Relaxed surfaces of Ru2YSc (Fm-3m)

Miller indices refer to the conventional cell with roughly a = 6.6 Å. A slab's termination, or an adsorbate's site, needn't be the most stable one. Unless it was free, the lattice is the bulk crystal's, which may come from another functional.

A (311) slab (28 Ru, 14 Sc and 14 Y atoms), relaxed in r2SCAN:
56
Lattice="8.0635 0 0 2.6878 8.9145 0 0 0 29.1956" pbc="T T F"
Y 7.822 0.125 7.569
Ru 9.089 4.564 8.324
Ru 5.573 0.768 8.545
Sc 2.64 1.721 8.721
Sc 3.695 6.111 8.712
Ru 8.195 2.469 9.129
Ru 9.418 6.846 9.127
Y 6.699 7.575 9.437
Y 5.503 3.345 9.5
Ru 4.003 8.522 9.92
Ru 2.629 4.062 10.082
Sc 6.725 0.406 10.706
Sc 8.05 4.88 10.785
Ru 4.029 1.243 10.983
Ru 5.3 5.674 10.993
Y 1.352 1.995 11.679
Y 2.695 6.511 11.707
Ru 6.688 2.853 12.086
Ru 8.014 7.305 12.058
Sc 5.41 8.102 12.514
Sc 4.063 3.632 12.603
Ru 8.058 0.003 13.147
Ru 1.353 4.455 13.134
Y 5.356 0.813 13.595
Y 6.687 5.282 13.634
Ru 2.703 1.617 14.105
Ru 4.041 6.075 14.133
Sc 8.063 2.431 14.598
Sc 9.407 6.888 14.598
Ru 5.361 3.245 15.091
Ru 6.711 7.702 15.062
Y 2.708 4.05 15.601
Y 4.065 8.495 15.561
Ru 8.069 4.86 16.049
Ru 6.711 0.408 16.062
Sc 4.001 1.231 16.593
Sc 5.341 5.675 16.681
Ru 1.375 2.009 17.11
Ru 2.738 6.472 17.138
Y 6.711 2.868 17.517
Y 8.057 7.266 17.488
Ru 4.034 3.619 18.212
Ru 5.451 8.103 18.202
Sc 2.701 8.897 18.411
Sc 9.402 4.457 18.49
Ru 5.434 0.8 19.114
Ru 6.748 5.255 19.275
Y 2.561 1.517 19.695
Y 4.053 6.202 19.759
Ru 7.932 2.394 20.067
Ru 9.397 6.931 20.069
Sc 5.423 3.142 20.475
Sc 7.057 7.666 20.484
Ru 2.491 4.094 20.651
Ru 7.038 0.298 20.871
Y 8.305 4.737 21.626

A (311) slab (14 Ru, 7 Sc and 7 Y atoms), relaxed in r2SCAN with the first 10 atoms held:
28
Lattice="4.6555 0 0 -2.3277 7.7202 0 0 0 28.6994" pbc="T T F"
Sc 2.328 6.317 12.116
Ru 2.328 3.509 12.613
Y 2.328 0.702 13.109
Ru 0 5.615 13.605
Sc 0 2.807 14.102
Ru 0 0 14.598
Y 2.328 4.913 15.094
Ru 2.328 2.106 15.59
Sc 0 7.018 16.087
Ru 0 4.211 16.583
Ru 2.328 3.05 7.834
Sc 0 5.334 8.146
Ru 0 2.919 8.665
Y 0 0.045 8.99
Ru 2.328 4.836 9.477
Sc 2.328 2.016 10.244
Ru 0 6.94 10.46
Y 0 4.23 11.204
Ru 0 1.347 11.53
Y 0 1.415 17.055
Ru 2.328 6.332 17.615
Sc 2.328 3.493 18.043
Ru 2.328 0.727 18.684
Y 0 5.573 19.104
Ru 0 2.765 19.617
Sc 0 0.064 19.907
Ru 2.328 4.749 20.292
Y 2.328 2.324 21.08

A (110) slab (14 Ru, 7 Sc and 7 Y atoms), relaxed in r2SCAN:
28
Lattice="4.6555 0 0 0 6.5838 0 0 0 29.2664" pbc="T T F"
Y 0 0 7.499
Ru 2.328 1.687 7.757
Sc 0 3.292 7.811
Ru 2.328 4.897 7.757
Sc 2.328 0 9.92
Ru 0 1.619 9.929
Ru 0 4.965 9.929
Y 2.328 3.292 10.04
Y 0 0 12.296
Ru 2.328 1.64 12.309
Sc 0 3.292 12.328
Ru 2.328 4.944 12.309
Sc 2.328 0 14.633
Ru 0 1.648 14.633
Y 2.328 3.292 14.633
Ru 0 4.935 14.633
Sc 0 3.292 16.938
Y 0 0 16.971
Ru 2.328 1.64 16.957
Ru 2.328 4.944 16.957
Y 2.328 3.292 19.226
Sc 2.328 0 19.347
Ru 0 1.619 19.337
Ru 0 4.965 19.337
Ru 2.328 1.687 21.509
Sc 0 3.292 21.455
Ru 2.328 4.897 21.509
Y 0 0 21.768

A (210) slab (28 Ru, 14 Sc and 14 Y atoms), relaxed in r2SCAN with the first 20 atoms held:
56
Lattice="8.0635 0 0 -2.6878 12.0203 0 0 0 25.6053" pbc="T T F"
Ru 4.032 0 11.33
Ru 5.376 3.005 11.33
Ru -1.344 6.01 11.33
Ru 0 9.015 11.33
Sc 2.688 2.404 12.067
Y 4.032 5.409 12.067
Sc 5.376 8.414 12.067
Y -1.344 11.419 12.067
Ru 0 1.803 12.803
Ru 1.344 4.808 12.803
Ru 2.688 7.813 12.803
Ru 4.032 10.818 12.803
Y 5.376 1.202 13.539
Sc 6.72 4.207 13.539
Y 0 7.212 13.539
Sc 1.344 10.217 13.539
Ru 2.688 0.601 14.275
Ru 4.032 3.606 14.275
Ru 5.376 6.611 14.275
Ru -1.344 9.616 14.275
Y 5.206 11.96 7.733
Sc 1.123 3.215 7.779
Ru 2.405 6.146 8.327
Ru 6.83 2.442 8.467
Ru 0.123 5.346 8.567
Ru 2.741 11.632 8.672
Y 4.07 1.866 9.01
Y -1.358 7.852 8.983
Sc 5.418 4.838 9.147
Sc 0.008 10.947 9.306
Ru 1.358 1.232 9.748
Ru 2.667 4.275 9.797
Ru 4.087 7.065 9.804
Ru 5.463 10.22 9.823
Y 2.742 9.525 10.448
Sc 6.707 0.602 10.658
Y -0.013 3.573 10.712
Sc 1.277 6.627 10.712
Sc 2.738 5.99 14.942
Y 3.98 8.981 14.896
Sc 5.38 11.981 14.875
Y 1.277 2.978 15.185
Ru 6.62 2.356 15.78
Ru -0.02 5.469 15.756
Ru 2.695 11.449 15.816
Ru 1.31 8.463 15.863
Sc 4.176 1.926 16.406
Sc -1.383 7.889 16.351
Y -0.1 10.898 16.534
Y 5.555 4.86 16.722
Ru 2.974 4.372 16.914
Ru 3.985 7.305 17.13
Ru 5.167 10.245 17.072
Ru 6.996 0.473 17.26
Y 1.422 6.455 17.836
Sc 2.903 9.608 17.817

A (111) slab (16 Ru, 8 Sc and 8 Y atoms), relaxed in r2SCAN with the first 14 atoms held:
32
Lattice="4.6555 0 0 0 8.0635 0 0 0 30.5047" pbc="T T F"
Y 0 2.688 12.401
Y 2.328 6.72 12.401
Ru 2.328 1.344 13.352
Ru 0 5.376 13.352
Sc 0 0 14.302
Sc 2.328 4.032 14.302
Ru 0 2.688 15.252
Ru 2.328 6.72 15.252
Y 2.328 1.344 16.203
Y 0 5.376 16.203
Ru 0 0 17.153
Ru 2.328 4.032 17.153
Sc 0 2.688 18.103
Sc 2.328 6.72 18.103
Ru 0 5.829 8.261
Y 0 0.343 8.415
Y 2.328 3.889 8.444
Ru 2.328 6.545 9.35
Ru 0 2.734 9.571
Sc 2.328 1.315 10.564
Sc 0 5.362 10.641
Ru 0 0.036 11.336
Ru 2.328 4.011 11.374
Ru 0 5.399 19.039
Ru 2.328 1.33 19.142
Y 2.328 4.045 19.884
Y 0 8.062 20.046
Ru 0 2.756 21.006
Ru 2.328 6.646 20.986
Sc 0 5.273 21.839
Sc 2.328 1.514 21.858
Ru 2.328 3.999 22.511
